Relaxed structures from a DFT study of CH3C(CH)N adsorbed on Si-terminated CoSi2(111)

They can include metastable forms and reference structures, such as a clean host or a free molecule. Learned potentials proposed many of the starting structures, and made any amorphous part.

A slab (C3Co36H4NSi72), relaxed in rev-vdW-DF2 with the first 54 atoms held:
116
Lattice="11.3475 0 0 -5.6737 9.8272 0 0 0 27.5" pbc="T T F"
Si 0 2.184 6
Si 3.783 2.184 6
Si 7.565 2.184 6
Si -1.891 5.46 6
Si 1.891 5.46 6
Si 5.674 5.46 6
Si -3.782 8.735 6
Si 0 8.735 6
Si 3.783 8.735 6
Co 1.891 1.092 6.772
Co 5.674 1.092 6.772
Co 9.456 1.092 6.772
Co 0 4.368 6.772
Co 3.783 4.368 6.772
Co 7.565 4.368 6.772
Co -1.891 7.643 6.772
Co 1.891 7.643 6.772
Co 5.674 7.643 6.772
Si 0 0 7.544
Si 3.783 0 7.544
Si 7.565 0 7.544
Si -1.891 3.276 7.544
Si 1.891 3.276 7.544
Si 5.674 3.276 7.544
Si -3.783 6.552 7.544
Si 0 6.552 7.544
Si 3.783 6.552 7.544
Si 1.891 1.092 9.088
Si 5.674 1.092 9.088
Si 9.456 1.092 9.088
Si 0 4.368 9.088
Si 3.783 4.368 9.088
Si 7.565 4.368 9.088
Si -1.891 7.643 9.088
Si 1.891 7.643 9.088
Si 5.674 7.643 9.088
Co 0 0 9.861
Co 3.783 0 9.861
Co 7.565 0 9.861
Co -1.891 3.276 9.861
Co 1.891 3.276 9.861
Co 5.674 3.276 9.861
Co -3.783 6.552 9.861
Co 0 6.552 9.861
Co 3.783 6.552 9.861
Si 0 2.184 10.633
Si 3.783 2.184 10.633
Si 7.565 2.184 10.633
Si -1.891 5.46 10.633
Si 1.891 5.46 10.633
Si 5.674 5.46 10.633
Si -3.782 8.735 10.633
Si 0 8.735 10.633
Si 3.783 8.735 10.633
Si -1.861 3.258 12.184
Si 1.927 3.262 12.194
Si 5.704 3.261 12.184
Si -3.757 6.536 12.19
Si 0.032 6.542 12.189
Si 3.817 6.531 12.186
Si -5.649 9.801 12.192
Si -1.888 9.822 12.196
Si 1.929 9.796 12.193
Co 0.026 2.164 12.927
Co 7.595 2.154 12.925
Co -1.857 5.45 12.923
Co 1.923 5.449 12.938
Co 5.7 5.449 12.941
Co 0.008 8.736 12.922
Co 3.814 2.183 12.96
Co -3.779 8.712 12.966
Co 3.823 8.699 12.969
Si 1.913 1.081 13.714
Si 5.694 1.091 13.72
Si 9.485 1.069 13.705
Si 7.591 4.347 13.678
Si 0.025 4.35 13.693
Si 3.801 4.367 13.745
Si -1.876 7.632 13.711
Si 1.898 7.638 13.687
Si 5.693 7.615 13.787
Si 7.626 2.147 15.223
Si 0.02 2.167 15.24
Si -1.857 5.448 15.226
Si 1.896 5.441 15.246
Si 5.709 5.425 15.216
Si -0.014 8.762 15.226
Si 3.813 2.22 15.286
Si -3.805 8.695 15.293
Si 3.811 8.693 15.289
Co 1.921 1.077 16.011
Co 5.684 1.116 16.037
Co 9.492 1.053 16.013
Co 7.596 4.334 15.964
Co 0.013 4.354 15.997
Co -1.873 7.645 16.018
Co 1.84 7.669 15.969
Co 3.799 4.428 16.1
Co 5.693 7.546 16.181
Si 0.034 0.007 16.698
Si 7.562 0.01 16.666
Si -1.872 3.256 16.684
Si 1.861 3.256 16.663
Si -3.689 6.492 16.67
Si -0.007 6.54 16.674
Si 3.607 6.614 16.734
Si -1.871 9.825 16.686
Si 5.784 3.228 16.794
N 4.827 4.325 17.781
C 4.762 6.682 18.159
C 5.198 5.375 18.518
H 4.861 7.487 18.89
H 7.134 4.893 19.261
C 6.132 5.134 19.668
H 5.806 4.271 20.263
H 6.223 6.017 20.311

A slab (C3Co36H4NSi72), relaxed in rev-vdW-DF2 with the first 54 atoms held:
116
Lattice="11.3475 0 0 -5.6737 9.8272 0 0 0 27.5" pbc="T T F"
Si 0 2.184 6
Si 3.783 2.184 6
Si 7.565 2.184 6
Si -1.891 5.46 6
Si 1.891 5.46 6
Si 5.674 5.46 6
Si -3.782 8.735 6
Si 0 8.735 6
Si 3.783 8.735 6
Co 1.891 1.092 6.772
Co 5.674 1.092 6.772
Co 9.456 1.092 6.772
Co 0 4.368 6.772
Co 3.783 4.368 6.772
Co 7.565 4.368 6.772
Co -1.891 7.643 6.772
Co 1.891 7.643 6.772
Co 5.674 7.643 6.772
Si 0 0 7.544
Si 3.783 0 7.544
Si 7.565 0 7.544
Si -1.891 3.276 7.544
Si 1.891 3.276 7.544
Si 5.674 3.276 7.544
Si -3.783 6.552 7.544
Si 0 6.552 7.544
Si 3.783 6.552 7.544
Si 1.891 1.092 9.088
Si 5.674 1.092 9.088
Si 9.456 1.092 9.088
Si 0 4.368 9.088
Si 3.783 4.368 9.088
Si 7.565 4.368 9.088
Si -1.891 7.643 9.088
Si 1.891 7.643 9.088
Si 5.674 7.643 9.088
Co 0 0 9.861
Co 3.783 0 9.861
Co 7.565 0 9.861
Co -1.891 3.276 9.861
Co 1.891 3.276 9.861
Co 5.674 3.276 9.861
Co -3.783 6.552 9.861
Co 0 6.552 9.861
Co 3.783 6.552 9.861
Si 0 2.184 10.633
Si 3.783 2.184 10.633
Si 7.565 2.184 10.633
Si -1.891 5.46 10.633
Si 1.891 5.46 10.633
Si 5.674 5.46 10.633
Si -3.782 8.735 10.633
Si 0 8.735 10.633
Si 3.783 8.735 10.633
Si -1.862 3.263 12.191
Si 1.926 3.256 12.192
Si 5.705 3.255 12.191
Si -3.749 6.54 12.194
Si 0.031 6.536 12.192
Si 3.815 6.537 12.189
Si -5.638 9.818 12.186
Si -1.861 9.813 12.182
Si 1.925 9.808 12.193
Co 0.024 2.18 12.934
Co 3.816 2.167 12.938
Co 7.593 2.168 12.932
Co -1.864 5.447 12.942
Co 1.921 5.446 12.938
Co 5.701 5.441 12.938
Co 0.026 8.72 12.943
Co -3.749 8.724 12.952
Co 3.816 8.722 12.957
Si 1.908 1.087 13.712
Si 5.697 1.077 13.706
Si 9.487 1.083 13.7
Si 0.023 4.357 13.714
Si 3.805 4.353 13.709
Si 7.59 4.353 13.706
Si -1.87 7.635 13.71
Si 1.916 7.631 13.704
Si 5.704 7.63 13.679
Si 3.821 2.163 15.244
Si 7.584 2.159 15.244
Si 1.913 5.457 15.247
Si 0.031 2.183 15.26
Si 5.698 5.424 15.252
Si -1.871 5.457 15.255
Si 0.042 8.712 15.25
Si 3.812 8.729 15.291
Si -3.764 8.781 15.273
Co 5.682 1.064 16.01
Co 9.485 1.088 15.991
Co 1.913 1.169 16.036
Co 3.805 4.345 16.019
Co 7.59 4.336 16.009
Co 0.011 4.375 16.025
Co 1.915 7.629 16.011
Co 5.706 7.611 15.95
Co -1.881 7.663 16.014
Si -3.757 6.519 16.629
Si 0.004 0.005 16.75
Si 7.588 0.006 16.678
Si -1.877 3.267 16.69
Si 1.894 3.332 16.68
Si 5.698 3.257 16.679
Si 3.802 6.531 16.666
Si 0.001 6.554 16.684
Si -1.877 9.801 16.777
C 2.568 0.811 17.951
N -5.242 9.531 18.415
H 3.143 1.573 18.507
C 1.611 0.082 18.811
H -2.787 8.867 20.183
C -3.616 9.594 20.215
H 2.444 0.668 20.715
H -4.444 9.173 20.796

A slab (C3Co36H4NSi72), relaxed in rev-vdW-DF2 with the first 54 atoms held:
116
Lattice="11.3475 0 0 -5.6737 9.8272 0 0 0 27.5" pbc="T T F"
Si 0 2.184 6
Si 3.783 2.184 6
Si 7.565 2.184 6
Si -1.891 5.46 6
Si 1.891 5.46 6
Si 5.674 5.46 6
Si -3.782 8.735 6
Si 0 8.735 6
Si 3.783 8.735 6
Co 1.891 1.092 6.772
Co 5.674 1.092 6.772
Co 9.456 1.092 6.772
Co 0 4.368 6.772
Co 3.783 4.368 6.772
Co 7.565 4.368 6.772
Co -1.891 7.643 6.772
Co 1.891 7.643 6.772
Co 5.674 7.643 6.772
Si 0 0 7.544
Si 3.783 0 7.544
Si 7.565 0 7.544
Si -1.891 3.276 7.544
Si 1.891 3.276 7.544
Si 5.674 3.276 7.544
Si -3.783 6.552 7.544
Si 0 6.552 7.544
Si 3.783 6.552 7.544
Si 1.891 1.092 9.088
Si 5.674 1.092 9.088
Si 9.456 1.092 9.088
Si 0 4.368 9.088
Si 3.783 4.368 9.088
Si 7.565 4.368 9.088
Si -1.891 7.643 9.088
Si 1.891 7.643 9.088
Si 5.674 7.643 9.088
Co 0 0 9.861
Co 3.783 0 9.861
Co 7.565 0 9.861
Co -1.891 3.276 9.861
Co 1.891 3.276 9.861
Co 5.674 3.276 9.861
Co -3.783 6.552 9.861
Co 0 6.552 9.861
Co 3.783 6.552 9.861
Si 0 2.184 10.633
Si 3.783 2.184 10.633
Si 7.565 2.184 10.633
Si -1.891 5.46 10.633
Si 1.891 5.46 10.633
Si 5.674 5.46 10.633
Si -3.782 8.735 10.633
Si 0 8.735 10.633
Si 3.783 8.735 10.633
Si 0.033 0.004 12.196
Si -1.865 3.262 12.185
Si 1.916 3.262 12.192
Si 5.703 3.263 12.19
Si -3.751 6.532 12.186
Si 0.022 6.524 12.192
Si 3.803 6.515 12.197
Si -1.86 9.811 12.185
Si 1.93 9.803 12.188
Co 3.804 2.17 12.928
Co 7.591 2.162 12.924
Co 5.701 5.445 12.948
Co -3.755 8.726 12.936
Co 0.035 8.718 12.922
Co 3.822 8.706 12.924
Co 0.022 2.201 12.971
Co -1.866 5.435 12.954
Co 1.898 5.432 12.964
Si 1.908 1.086 13.707
Si 5.687 1.077 13.692
Si 9.478 1.073 13.686
Si 7.579 4.339 13.727
Si 3.802 4.353 13.716
Si -1.865 7.631 13.689
Si 1.918 7.63 13.703
Si 5.708 7.627 13.714
Si 0.014 4.369 13.799
Si 7.543 2.139 15.221
Si 3.798 2.163 15.235
Si -1.911 5.438 15.23
Si 0.034 8.726 15.225
Si 3.846 8.699 15.233
Si -3.748 8.75 15.242
Si 0.015 2.2 15.292
Si 1.891 5.437 15.286
Si 5.713 5.436 15.266
Co 9.474 1.048 15.972
Co 1.901 1.095 16.014
Co 5.678 1.058 16.004
Co 3.8 4.361 16.02
Co -1.87 7.618 15.982
Co 1.949 7.642 16.006
Co 5.745 7.605 16.029
Co 7.554 4.281 16.081
Co 0.005 4.418 16.198
Si 9.405 3.155 16.64
Si 5.632 3.214 16.675
Si 1.954 3.255 16.707
Si 3.823 6.547 16.684
Si 0.051 6.658 16.665
Si -1.882 9.805 16.685
Si 1.907 9.813 16.674
Si 5.688 9.799 16.672
Si -3.71 6.542 16.772
N -1.242 4.078 17.957
C 7.877 5.057 17.968
C -2.132 4.878 18.531
H 7.071 5.107 18.72
H -1.436 6.696 19.388
C -1.732 5.685 19.73
H -0.882 5.229 20.251
H -2.578 5.82 20.419
